Relaxed structures: amorphous Ta58Bi19Ti16Ba7 oxide

A learned potential made each cell by melting and quenching, and DFT then relaxed it at 0 K.

A cell of the glass, with its volume free (Ba2Bi6O66Ta18Ti5), relaxed in r2SCAN+rVV10:
97
Lattice="11.2964 0 0 0 11.2964 0 0 0 11.2964" pbc="T T T"
Ta 4.722 7.145 0.01
O 6.63 7.389 0.105
O 2.886 7.84 0.104
O 6.192 2.446 0.302
Ta 4.54 3.263 0.281
O 8.782 1.239 0.371
O 9.227 5.268 0.502
O 0.826 5.384 0.486
O 3.34 1.845 0.669
O 0.899 1.035 0.904
Ta 10.51 1.822 0.979
Ta 1.748 8.897 1.198
O 7.625 9.389 1.413
O 2.72 10.419 1.474
Ta 10.783 5.171 1.654
O 4.67 7.026 1.922
O 4.489 3.993 2
Bi 7.769 0.048 2.2
O 10.523 3.277 2.156
Ta 2.449 1.102 2.284
Ba 7.511 6.899 2.44
O 10.326 6.897 2.381
O 2.081 7.366 2.501
O 9.951 0.584 2.55
O 0.358 9.072 2.85
O 4.073 0.63 3.222
O 2.336 2.718 3.177
O 1.064 0.414 3.5
O 0.516 5.228 3.453
Ti 3.821 7.276 3.511
Ta 0.533 7.094 3.742
Ta 10.862 10.533 3.775
O 3.775 9.16 3.871
O 8.846 10.077 3.945
Bi 4.335 3.55 4.045
O 6.519 4.47 4.031
O 6.51 11.234 4.056
O 3.601 5.543 4.298
O 5.55 7.297 4.278
Ta 4.714 10.637 4.502
O 9.281 4.449 4.69
Ba 0.16 2.936 4.899
O 2.119 7.236 5.012
O 10.788 7.585 5.21
Ta 7.679 4.72 5.428
O 11.14 10.387 5.537
O 6.053 9.42 5.576
Ta 7.809 10.504 5.581
O 8.925 0.806 5.869
O 4.023 0.077 6.024
O 2.471 4.089 6.033
O 7.612 6.564 5.989
Ta 5.899 7.501 6.161
Ta 2.994 5.902 6.258
O 5.042 5.721 6.477
O 6.686 0.519 6.616
O 7.344 3.45 6.79
O 4.005 7.942 6.823
O 8.426 9.279 6.806
O 4.506 2.638 6.913
Bi 0.441 8.474 6.921
O 1.178 2.327 7.278
O 1.397 6.458 7.298
Ta 8.093 1.75 7.356
O 9.855 2.688 7.429
Ti 4.896 0.846 7.581
Ta 2.897 3.016 7.861
O 6.369 8.013 7.967
O 3.269 5.017 8.131
O 10.199 7.748 8.183
Ti 8.421 7.966 8.339
O 5.131 10.465 8.332
O 3.253 1.146 8.517
Ta 4.336 8.798 8.591
O 6.325 1.724 8.669
Ta 11.193 2.511 8.777
Bi 5.395 4.988 8.786
O 2.584 9.383 8.826
O 8.706 0.947 8.969
O 10.588 4.755 9.014
O 8.102 6.211 9.078
O 0.284 0.735 9.235
O 4.377 6.921 9.333
O 1.529 3.547 9.362
Bi 1.212 5.707 9.454
O 4.162 3.279 9.636
O 7.957 3.451 9.823
O 8.264 9.029 9.787
Ti 8.989 4.903 9.955
Bi 2.017 11.155 10.111
Ta 7.36 1.505 10.298
O 5.04 9.019 10.516
O 10.602 2.791 10.67
O 6.668 11.149 10.893
Ti 6.947 9.258 10.979
O 4.942 5.216 11.065
O 0.664 9.478 11.143

A cell of the glass, with its volume free (Ba2Bi6O66Ta18Ti5), relaxed in r2SCAN+rVV10:
97
Lattice="10.9901 0 0 0 10.9901 0 0 0 10.9901" pbc="T T T"
Bi 4.439 10.152 0.195
O 7.924 0.693 0.313
O 9.303 2.95 0.254
O 5.534 7.01 0.364
O 1.51 8.293 0.376
Ta 1.091 1.037 0.519
O 5.005 2.963 0.848
Ta 6.059 4.892 0.88
O 1.312 2.878 0.981
Ta 2.304 4.474 1.308
O 7.712 8.326 1.29
O 7.355 3.702 1.602
O 4.068 5.315 1.6
Ta 8.363 1.988 1.658
O 0.383 10.972 1.868
Ta 1.218 7.658 2.016
O 4.288 0.439 2.147
O 1.102 5.661 2.122
O 10.255 8.131 2.073
O 6.412 5.997 2.486
O 3.075 7.608 2.542
O 9.016 0.201 2.619
Bi 6.986 9.947 2.643
O 6.718 1.548 2.663
Ta 4.883 2.132 2.658
O 3.097 3.2 2.816
O 9.681 2.721 2.911
Ta 4.769 6.826 2.968
Ba 8.823 5.818 3.146
Ta 10.258 9.735 3.113
O 1.164 9.078 3.309
O 5.425 8.495 3.385
O 5.563 3.761 3.647
O 8.447 9.058 3.895
O 1.225 1.486 4.036
Ba 3.323 10.058 4.163
O 4.204 1.586 4.536
Ta 10.585 2.492 4.53
Ti 2.569 2.607 4.61
O 1.114 3.889 4.723
O 4.465 6.131 4.675
O 10.592 6.738 4.805
O 10.495 9.488 5.047
O 6.407 10.742 5.037
O 9.722 4.108 5.291
O 7.195 5.302 5.45
Ta 5.641 4.16 5.451
O 9.865 1.268 5.66
Ti 0.12 5.147 5.809
O 1.817 6.427 5.849
O 3.637 3.98 5.863
O 6.242 2.563 6.131
Ta 0.328 7.992 6.141
Bi 8.431 9.864 6.088
Ti 5.609 0.777 6.231
O 1.933 8.998 6.165
O 2.139 1.929 6.423
Ti 3.487 6.062 6.378
O 7.838 7.827 6.505
O 4.054 10.717 6.762
O 5.354 5.451 7.081
Ta 7.147 6.257 7.214
O 3.851 7.637 7.196
O 10.74 6.35 7.289
O 0.836 4.181 7.375
O 10.362 8.938 7.467
O 6.562 0.326 7.687
Ta 3.073 9.457 7.719
Ta 2.659 3.132 7.755
Bi 10.967 1.096 8.045
O 2.895 5.16 8.099
O 8.184 5.085 8.188
O 4.402 2.61 8.324
O 9.683 2.797 8.468
O 1.622 10.282 8.509
O 8.997 10.942 8.646
Ta 0.963 5.601 8.788
O 6.383 7.114 8.827
O 1.398 7.44 8.833
O 1.702 2.377 9.129
O 4.01 9.048 9.348
Ta 7.371 0.243 9.489
O 7.171 2.597 9.515
Bi 4.343 6.691 9.513
Ta 8.907 3.924 9.629
Bi 10.91 8.989 9.616
O 10.462 5.084 9.811
O 9.14 7.671 9.846
Ti 5.394 2.678 9.857
O 6.894 9.484 9.977
O 5.302 4.597 10.062
O 10.872 0.637 10.205
O 5.387 0.78 10.169
O 2.087 5.121 10.545
Ta 7.457 7.62 10.586
O 7.669 5.577 10.899
O 2.655 0.253 10.98

A cell of the glass, with its volume free (Ba2Bi6O66Ta18Ti5), relaxed in r2SCAN+rVV10:
97
Lattice="11.3029 0 0 0 11.3029 0 0 0 11.3029" pbc="T T T"
O 1.402 5.13 0.125
O 7.634 5.27 0.327
O 9.527 9.044 0.276
Ta 3.294 11.145 0.257
Bi 7.413 9.034 0.403
O 3.778 3.497 0.841
Ta 0.013 9.406 0.768
O 0.139 1.562 0.851
O 6.879 11.102 0.942
O 1.731 10.416 0.97
Ta 9.319 5.591 1.109
O 3.622 6.183 1.343
O 9.641 3.737 1.453
O 4.009 0.805 1.725
O 0.588 7.93 1.728
Bi 0.424 3.453 1.911
O 8.514 6.847 2.27
O 10.539 10.316 2.321
Ta 4.42 2.625 2.454
O 10.896 5.653 2.471
O 6.156 2.061 2.744
O 5.726 7.274 2.732
O 7.827 9.313 2.688
O 4.789 4.482 3.208
Ta 4.218 6.248 3.165
Bi 6.272 11.151 3.248
Ti 0.549 6.967 3.34
O 2.25 6.438 3.524
Ta 9.353 9.998 3.743
Ta 7.419 7.44 3.818
O 8.309 0.27 3.874
O 3.326 2.327 3.897
O 11.073 3.125 3.992
Ba 8.071 3.296 4.036
O 0.126 8.633 4.229
O 1.654 0.039 4.541
O 7.482 5.867 4.692
O 8.903 8.345 4.729
O 4.201 10.308 4.721
O 6.263 8.639 4.933
O 4.225 6.991 5.013
O 0.208 5.987 5.155
O 5.815 0.98 5.259
Ta 0.917 9.965 5.392
O 10.241 10.619 5.433
Bi 3.574 0.953 5.602
Ta 0.014 4.1 5.552
O 2.428 8.827 5.767
Ta 4.62 8.844 5.81
O 9.553 4.37 6.14
O 7.903 2.172 6.367
Bi 2.293 6.674 6.419
O 1.789 4.237 6.476
Ti 6.681 0.932 6.923
Ba 9.449 6.851 6.927
O 11.228 2.769 7.034
O 7.833 10.729 7.083
O 0.676 10.59 7.237
O 5.316 9.904 7.254
Ti 9.699 10.794 7.306
O 4.897 1.239 7.648
O 3.948 7.724 7.564
O 0.743 7.748 7.717
O 7.445 7.948 7.663
O 2.488 1.952 7.869
Bi 9.056 2.948 7.981
Ta 1.345 3.426 8.262
O 9.981 9.318 8.26
Ti 6.795 9.352 8.297
O 10.016 0.814 8.451
O 0.646 5.267 8.707
Ta 0.654 9.306 8.741
O 7.258 1.435 8.761
O 7.751 4.698 8.831
O 2.552 9.592 8.929
Ta 4.005 1.968 9.163
O 5.298 3.309 9.228
Ta 3.859 8.267 9.456
O 5.703 8.328 9.544
O 0.124 2.752 9.63
O 2.854 3.775 9.568
O 7.457 10.311 9.865
O 2.803 6.744 9.995
Ta 6.608 4.371 10.22
Ti 0.676 6.276 10.219
O 2.564 1.042 10.326
O 0.092 10.639 10.282
O 5.042 0.778 10.38
O 0.574 8.202 10.405
Ta 10.807 1.157 10.463
O 5.118 5.571 10.462
Ta 7.083 0.895 10.603
O 9.018 1.182 10.906
O 10.248 6.12 10.866
Ta 3.385 5.086 11.117
O 4.004 9.462 11.075
O 6.879 2.733 11.197

A cell of the glass, with its volume free (Ba3Bi6O67Ta18Ti5), relaxed in r2SCAN+rVV10:
99
Lattice="11.2428 0 0 0 11.2428 0 0 0 11.2428" pbc="T T T"
O 8.159 7.752 0.209
O 5.339 9.233 0.234
O 2.61 4.187 0.269
O 9.795 10.828 0.484
O 6.724 2.957 0.727
Bi 7.642 9.792 0.745
O 0.743 2.566 0.775
Ta 4.686 1.05 0.915
O 0.777 9.608 1.2
Ta 7.396 6.4 1.523
Ba 3.136 8.436 1.707
O 3.655 11.019 1.677
O 6.379 0.639 1.992
Ta 1.833 3.771 2.037
O 4.464 2.551 2.078
O 6.314 5.032 2.287
Ta 10.674 10.386 2.285
O 0.427 4.805 2.429
O 6.781 8.028 2.4
O 8.882 6.059 2.523
Bi 10.839 6.874 2.489
O 3.236 4.971 2.601
O 9.107 0.451 2.695
Ti 6.105 3.296 2.658
O 9.688 8.911 2.695
O 1.889 2.414 3.347
O 7.669 2.763 3.541
Ta 7.519 0.644 3.641
O 0.38 11.205 3.751
O 5.283 6.757 3.939
O 4.513 9.426 3.928
Bi 3.478 0.226 4.09
O 2.633 6.927 4.216
Ta 6.062 8.531 4.204
O 7.244 10.087 4.236
Ta 4.01 5.455 4.29
O 0.91 8.881 4.301
O 5.153 3.83 4.371
O 5.57 1.137 4.457
O 10.758 3.106 4.638
O 10.951 6.483 4.624
Ta 1.425 2.695 5.238
O 2.413 4.427 5.218
O 8.306 1.152 5.339
Ta 9.06 2.994 5.401
Ta 1.19 7.279 5.366
O 3.222 1.896 5.531
Ta 0.395 10.353 5.602
O 9.902 10.075 5.873
O 0.499 1.157 6.038
Ta 5.359 2.424 5.964
O 8.831 4.811 5.969
O 2.574 10.566 5.952
O 6.228 8.171 6.059
O 4.19 5.814 6.206
O 7.011 3.254 6.436
O 0.908 8.656 6.737
O 1.515 6.18 7.032
O 3.56 8.246 7.006
O 9.738 2.554 7.109
O 1.317 3.321 7.082
O 5.643 1.005 7.166
O 4.258 3.415 7.212
Ba 7.843 10.497 7.207
Ta 2.8 4.754 7.259
Ti 5.132 7.259 7.371
Ta 7.911 4.732 7.68
O 6.517 5.871 7.691
Ta 2.538 9.656 7.675
O 0.741 10.805 7.768
Ta 0.022 1.537 7.993
O 3.886 6.024 8.58
O 9.165 5.796 8.67
O 3.938 10.497 8.713
O 5.593 8.282 8.751
Bi 4.237 1.51 8.875
O 9.981 0.583 8.975
O 1.777 1.427 8.987
O 7.55 3.573 9.219
O 2.31 4.327 9.175
O 1.851 8.82 9.327
Bi 0.959 6.873 9.391
O 11.151 2.927 9.488
O 10.285 8.262 9.657
Ti 5.531 9.796 9.84
O 7.343 10.075 9.837
O 4.86 3.704 10.004
Bi 0.006 10.146 10.137
Ta 1.637 2.826 10.35
Ti 9.285 6.686 10.3
O 5.498 0.571 10.441
Ta 3.816 5.395 10.391
Ti 6.522 4.161 10.657
O 3.192 1.717 11.014
O 2.6 6.748 10.959
O 10.719 6.133 11.144
Ba 9.306 2.226 11.234
O 8.04 5.321 11.204
O 5.476 5.872 11.179

A cell of the glass, with its volume free (Ba2Bi6O66Ta18Ti5), relaxed in r2SCAN+rVV10:
97
Lattice="11.1824 0 0 0 11.1824 0 0 0 11.1824" pbc="T T T"
O 3.911 0.417 0.074
Bi 9.571 1.153 0.101
Ta 10.098 4.673 0.204
O 8.363 5.495 0.378
Ba 6.047 10.019 0.393
O 0.006 3.033 0.467
Ta 2.822 6.767 0.586
O 1.477 8.08 0.555
Ta 10.757 8.386 0.933
O 6.09 5.543 1.107
O 8.85 8.319 1.086
O 7.733 0.69 1.207
O 1.609 0.86 1.175
O 1.992 4.933 1.382
Ta 7.474 6.967 1.356
Ta 1.685 3.119 1.481
O 6.163 3.066 1.456
Ta 3.591 0.381 2.013
O 3.734 9.728 1.999
O 11.145 9.956 2.047
O 3.366 2.486 2.199
O 10.255 4.715 2.156
O 3.519 6.897 2.322
O 5.393 0.561 2.444
O 10.95 7.369 2.533
O 6.323 7.911 2.602
Ta 7.056 1.701 2.67
Bi 4.813 4.245 2.712
Ta 0.463 0.363 2.881
O 9.945 1.158 2.91
O 8.396 3.036 2.895
O 0.76 2.462 3.091
O 8.368 6.623 3.169
O 2.401 0.247 3.592
Ti 10.203 6.097 3.596
Ta 10.092 3.146 3.783
Bi 3.332 8.391 3.882
O 5.717 2.6 4.044
O 0.383 4.622 4.178
O 7.404 0.757 4.31
O 5.961 5.355 4.271
Ta 6.635 7.02 4.368
O 9.128 4.641 4.675
O 0.281 11.133 4.76
O 2.284 6.744 4.855
O 5.127 7.923 5.062
O 10.629 6.653 5.318
O 9.967 2.154 5.418
Ti 2.06 0.38 5.522
Ta 5.863 1.289 5.578
Bi 9.305 0.137 5.691
O 3.707 1.546 5.653
Ta 1.27 5.489 5.702
O 5.391 10.764 5.784
O 7.752 6.81 5.916
O 2.664 4.164 5.957
O 2.457 10.075 6.226
Ta 9.171 5.517 6.47
O 1.469 1.708 6.744
O 10.856 4.461 6.708
O 7.522 1.154 6.808
Ta 3.209 2.729 7.137
O 5.438 2.419 7.219
O 8.102 4.293 7.362
O 1.335 6.247 7.498
Bi 5.954 5.001 7.56
O 10.478 10.857 7.58
Ba 4.345 9.309 7.732
Bi 10.943 2.719 7.955
O 9.691 6.606 7.99
O 1.718 3.493 8.413
O 4.028 4.17 8.36
O 5.212 6.939 8.458
O 3.386 1.411 8.645
Ta 6.839 1.358 8.675
Ta 0.134 6.468 8.944
O 0.394 8.345 8.893
Ta 0.214 10.227 9.075
O 5.965 11.004 9.058
O 8.545 1.023 9.378
O 2.146 10.307 9.396
O 10.661 4.581 9.51
O 6.524 5.098 9.649
O 0.505 0.992 9.718
Ti 2.794 4.385 9.726
O 6.353 2.619 9.999
Ta 2.452 0.899 10.144
O 1.799 5.921 10.054
Ti 5.404 6.601 10.211
O 10.422 9.896 10.662
O 2.534 2.853 10.824
O 4.086 7.841 10.845
O 4.032 5.305 10.853
O 6.759 7.684 10.876
O 10.625 6.633 10.981
O 8.725 3.223 11.103
Ti 6.955 3.988 11.141

A cell of the glass, with its volume free (Ba2Bi6O66Ta18Ti5), relaxed in r2SCAN+rVV10:
97
Lattice="10.9365 0 0 0 10.9365 0 0 0 10.9365" pbc="T T T"
Ta 0.35 5.929 0.214
O 6.348 0.268 0.254
O 9.97 4.576 0.667
Bi 7.622 4.523 0.792
O 1.534 4.554 0.871
O 9.384 2.011 0.962
Ta 0.064 2.888 1.05
O 5.905 2.978 0.953
O 3.073 10.718 0.954
O 5.828 5.746 1.225
O 1.112 1.181 1.258
Bi 3.653 3.953 1.408
Ta 4.997 9.899 1.474
Bi 9.256 10.842 1.803
O 0.008 6.868 1.896
O 4.464 8.004 1.89
O 6.653 9.155 2.106
O 8.187 6.73 2.309
Ta 6.189 7.204 2.346
O 4.895 0.843 2.384
Ta 2.546 0.531 2.669
O 2.732 2.43 2.738
Ta 6.24 2.21 2.779
O 7.63 3.668 2.779
O 7.482 0.657 2.869
O 0.167 3.184 2.894
O 9.679 9.035 3.217
O 3.734 9.915 3.22
Ta 9.737 7.136 3.407
O 4.874 3.375 3.49
Ba 2.549 7.234 3.503
O 1.082 10.532 3.465
O 9.656 0.606 3.941
O 5.845 6.683 4.037
O 2.404 4.588 4.101
O 0.07 5.746 4.179
Ti 3.268 3.13 4.569
O 6.786 2.183 4.703
Ta 0.342 3.915 4.671
O 3.269 0.928 4.806
Ta 7.915 0.538 4.893
Bi 7.507 4.461 4.942
Ta 10.726 10.036 4.907
O 8.664 6.51 4.964
O 10.873 8.04 5.046
Ti 4.368 10.333 5.015
O 9.504 3.616 5.08
O 6.2 10.462 5.053
O 1.55 2.464 5.279
O 3.964 8.587 5.304
O 8.859 9.904 5.619
O 1.624 9.684 5.939
O 0.085 0.553 6.151
O 4.143 3.799 6.154
Ba 6.869 8.128 6.156
O 8.203 1.38 6.589
O 0.815 4.548 6.62
O 3.053 6.572 6.568
Ta 1.896 0.8 6.684
Bi 10.417 6.611 6.689
O 3.683 10.535 6.943
Ta 2.828 8.471 6.962
O 5.96 5.843 7.11
O 7.981 4.135 7.196
Ta 4.145 5.166 7.367
O 2.35 2.38 7.7
O 4.72 8.277 7.675
O 1.001 7.882 7.786
O 9.008 7.874 7.803
O 10.401 2.792 7.99
Ta 8.648 2.397 8.088
Ta 1.167 3.8 8.35
O 6.087 0.216 8.481
O 1.381 0.265 8.464
Ti 6.92 4.946 8.511
O 2.764 4.837 8.652
O 5.211 4.358 8.915
O 2.822 8.997 8.894
Ta 4.803 9.764 8.851
O 6.878 8.915 8.958
O 8.643 0.906 9.283
O 0.236 5.178 9.335
O 3.729 0.408 9.503
O 7.557 3.353 9.468
Ti 8.41 7.904 9.47
O 7.654 6.209 9.663
Ta 1.102 8.466 9.695
Ti 7.455 10.591 9.837
Bi 5.272 2.068 9.894
O 0.912 2.488 10.088
O 10.362 7.524 10.14
Ta 1.989 0.801 10.294
O 4.877 9.173 10.633
O 0.888 10.071 10.624
O 8.595 9.402 10.675
O 1.886 7.186 10.799
O 3.356 2.375 10.928
